Relaxed surfaces of CuVMoTeO8 (P-1)

Miller indices refer to the conventional cell with roughly a = 10.6 Å, b = 5.8 Å, c = 6.1 Å, alpha = 77.8°, beta = 104.1°, gamma = 87.1°. A slab's termination, or an adsorbate's site, needn't be the most stable one. Unless it was free, the lattice is the bulk crystal's, which may come from another functional.

A (20-1) slab with H2O added as an adsorbate (4 Cu, 2 H, 4 Mo, 33 O, 4 Te and 4 V atoms), relaxed in r2SCAN with the first 15 atoms held:
51
Lattice="5.8247 0 0 2.7299 13.6513 0 0 0 23.3258" pbc="T T F"
O 4.041 7.511 6.171
O 3.079 4.853 6.617
O 4.636 10.892 6.691
Te 7.54 9.351 7.217
O 7.529 11.419 7.231
Mo 3.344 6.443 7.315
Cu 3.303 3.22 7.59
O 5.247 3.269 7.716
O 1.705 7.351 7.726
O 0.543 0.112 7.977
O 3.419 0.2 7.994
V 4.637 10.445 8.208
V 7.589 12.817 8.227
O 6.111 9.406 8.465
O 3.119 9.488 8.488
O 2.023 2.289 8.661
O 4.422 6.321 8.705
Mo 6.274 3.398 9.104
O 1.356 4.911 9.129
Cu 6.284 6.767 9.184
O 4.689 11.822 9.196
Te 1.951 0.328 9.252
O 7.58 12.346 9.781
O 6.052 1.803 10.309
O 5.067 3.948 10.5
O 6.18 7.097 11.028
Te 3.31 5.423 11.509
O 3.197 7.569 11.51
O 3.901 0.849 11.648
Cu 7.512 12.632 11.64
Mo 4.821 2.348 11.694
O 3.259 3.462 12.127
O 4.832 9.844 12.143
O 3.539 13.123 12.152
O 7.666 10.004 12.416
V 3.323 8.945 12.497
V 6.216 6.583 12.566
O 1.808 5.503 12.733
O 4.677 5.684 12.824
O 5.8 2.463 13.122
O 6.225 12.056 13.074
Cu 1.882 2.632 13.162
Mo 4.656 13.042 13.51
O 6.369 7.949 13.595
Te 6.151 10.012 13.582
O 3.505 8.468 14.011
O 2.26 0.994 14.13
O 3.94 12.053 14.732
H 2.665 11.033 15.254
H 2.569 9.506 15.375
O 7.847 10.306 15.431

A (20-1) slab with H2O added as an adsorbate (4 Cu, 2 H, 4 Mo, 33 O, 4 Te and 4 V atoms), relaxed in r2SCAN with the first 15 atoms held:
51
Lattice="5.8247 0 0 2.7299 13.6513 0 0 0 23.3258" pbc="T T F"
O 4.041 7.511 6.171
O 3.079 4.853 6.617
O 4.636 10.892 6.691
Te 7.54 9.351 7.217
O 7.529 11.419 7.231
Mo 3.344 6.443 7.315
Cu 3.303 3.22 7.59
O 5.247 3.269 7.716
O 1.705 7.351 7.726
O 0.543 0.112 7.977
O 3.419 0.2 7.994
V 4.637 10.445 8.208
V 7.589 12.817 8.227
O 6.111 9.406 8.465
O 3.119 9.488 8.488
O 2.018 2.289 8.659
O 4.424 6.325 8.706
Mo 6.266 3.392 9.11
O 1.355 4.899 9.143
Cu 6.284 6.751 9.187
O 4.69 11.82 9.199
Te 1.951 0.33 9.253
O 7.586 12.346 9.78
O 6.042 1.807 10.314
O 5.038 3.948 10.498
O 6.252 7.038 11.04
Te 3.337 5.374 11.544
O 3.341 7.569 11.605
Cu 7.602 12.656 11.629
O 3.922 0.836 11.716
Mo 4.819 2.349 11.712
O 3.24 3.443 12.148
O 3.62 13.122 12.119
O 4.895 9.904 12.316
O 7.728 9.964 12.331
V 6.243 6.565 12.592
V 3.382 8.934 12.595
O 1.871 5.542 12.823
O 4.723 5.613 12.855
O 5.843 2.506 13.105
O 6.344 12.037 13.073
Cu 1.886 2.717 13.499
Mo 4.725 12.993 13.491
O 6.302 7.96 13.586
Te 6.303 10.049 13.578
O 3.379 8.481 14.115
O 2.272 0.915 14.211
O 4.027 11.928 14.64
H 3.242 4.598 14.757
O 2.801 3.81 15.097
H 3.493 3.272 15.498

A (20-1) slab with NH3 added as an adsorbate (4 Cu, 3 H, 4 Mo, 1 N, 32 O, 4 Te and 4 V atoms), relaxed in r2SCAN with the first 15 atoms held:
52
Lattice="5.8247 0 0 2.7299 13.6513 0 0 0 23.3258" pbc="T T F"
O 4.041 7.511 6.171
O 3.079 4.853 6.617
O 4.636 10.892 6.691
Te 7.54 9.351 7.217
O 7.529 11.419 7.231
Mo 3.344 6.443 7.315
Cu 3.303 3.22 7.59
O 5.247 3.269 7.716
O 1.705 7.351 7.726
O 0.543 0.112 7.977
O 3.419 0.2 7.994
V 4.637 10.445 8.208
V 7.589 12.817 8.227
O 6.111 9.406 8.465
O 3.119 9.488 8.488
O 2.019 2.287 8.662
O 4.426 6.324 8.704
Mo 6.271 3.395 9.107
O 1.358 4.901 9.127
Cu 6.282 6.751 9.181
O 4.686 11.821 9.199
Te 1.951 0.328 9.254
O 7.576 12.353 9.783
O 6.041 1.81 10.324
O 5.059 3.955 10.501
O 6.278 7.062 11.029
Te 3.362 5.362 11.556
O 3.364 7.594 11.611
Cu 7.601 12.662 11.63
O 3.915 0.855 11.728
Mo 4.823 2.354 11.72
O 3.611 13.142 12.126
O 3.282 3.463 12.157
O 4.919 9.917 12.315
O 7.749 9.985 12.335
V 6.269 6.59 12.58
V 3.403 8.949 12.602
O 1.894 5.573 12.828
O 4.76 5.629 12.848
O 5.811 2.509 13.15
O 6.347 12.053 13.082
Mo 4.706 12.971 13.502
O 6.325 7.975 13.589
Te 6.323 10.061 13.578
Cu 1.665 2.774 13.913
O 3.399 8.49 14.123
O 2.224 0.864 14.278
O 4.008 11.866 14.615
H 3.879 3.536 14.707
H 2.844 4.765 14.974
N 2.947 3.757 15.053
H 2.922 3.512 16.035

A (20-1) slab with NH3 added as an adsorbate (4 Cu, 3 H, 4 Mo, 1 N, 32 O, 4 Te and 4 V atoms), relaxed in r2SCAN with the first 15 atoms held:
52
Lattice="5.8247 0 0 2.7299 13.6513 0 0 0 23.3258" pbc="T T F"
O 4.041 7.511 6.171
O 3.079 4.853 6.617
O 4.636 10.892 6.691
Te 7.54 9.351 7.217
O 7.529 11.419 7.231
Mo 3.344 6.443 7.315
Cu 3.303 3.22 7.59
O 5.247 3.269 7.716
O 1.705 7.351 7.726
O 0.543 0.112 7.977
O 3.419 0.2 7.994
V 4.637 10.445 8.208
V 7.589 12.817 8.227
O 6.111 9.406 8.465
O 3.119 9.488 8.488
O 2.02 2.287 8.665
O 4.426 6.323 8.704
Mo 6.273 3.396 9.106
O 1.36 4.902 9.121
Cu 6.281 6.753 9.179
O 4.687 11.82 9.199
Te 1.951 0.326 9.254
O 7.577 12.348 9.781
O 6.04 1.813 10.326
O 5.069 3.96 10.503
O 6.283 7.067 11.025
Te 3.367 5.367 11.54
O 3.368 7.598 11.6
Cu 7.578 12.661 11.628
O 3.891 0.855 11.692
Mo 4.806 2.349 11.71
O 3.276 3.468 12.136
O 3.594 13.122 12.122
O 4.921 9.914 12.314
O 7.749 9.986 12.333
V 6.273 6.589 12.575
V 3.404 8.949 12.596
O 1.901 5.578 12.818
O 4.763 5.63 12.837
O 6.335 12.052 13.084
O 5.766 2.473 13.162
Mo 4.684 12.948 13.501
O 6.326 7.973 13.588
Te 6.324 10.055 13.579
Cu 1.61 2.747 13.934
O 3.4 8.483 14.115
O 2.197 0.841 14.279
O 3.987 11.837 14.61
H 3.84 3.418 14.749
H 2.879 4.729 14.848
N 2.915 3.731 15.031
H 2.839 3.588 16.032

A (20-1) slab (4 Cu, 4 Mo, 32 O, 4 Te and 4 V atoms), relaxed in r2SCAN with the first 15 atoms held:
48
Lattice="5.8247 0 0 2.7299 13.6513 0 0 0 23.3258" pbc="T T F"
O 4.041 7.511 6.171
O 3.079 4.853 6.617
O 4.636 10.892 6.691
Te 7.54 9.351 7.217
O 7.529 11.419 7.231
Mo 3.344 6.443 7.315
Cu 3.303 3.22 7.59
O 5.247 3.269 7.716
O 1.705 7.351 7.726
O 0.543 0.112 7.977
O 3.419 0.2 7.994
V 4.637 10.445 8.208
V 7.589 12.817 8.227
O 6.111 9.406 8.465
O 3.119 9.488 8.488
O 2.019 2.289 8.659
O 4.425 6.329 8.706
Mo 6.269 3.397 9.108
O 1.354 4.904 9.133
Cu 6.282 6.756 9.194
O 4.688 11.821 9.198
Te 1.952 0.33 9.252
O 7.578 12.347 9.78
O 6.056 1.808 10.321
O 5.047 3.945 10.498
O 6.277 7.061 11.046
Te 3.339 5.431 11.574
O 3.342 7.588 11.629
Cu 7.575 12.654 11.63
O 3.927 0.85 11.691
Mo 4.836 2.358 11.713
O 3.605 13.088 12.118
O 3.268 3.469 12.168
O 4.901 9.926 12.34
O 7.734 9.998 12.354
V 6.26 6.593 12.6
V 3.386 8.965 12.617
O 1.878 5.563 12.838
O 4.753 5.642 12.846
O 5.858 2.486 13.105
O 6.329 12.058 13.093
Cu 1.969 2.551 13.232
Mo 4.692 12.975 13.504
O 6.313 7.992 13.594
Te 6.31 10.062 13.607
O 3.382 8.521 14.135
O 2.222 0.915 14.202
O 3.999 11.908 14.651
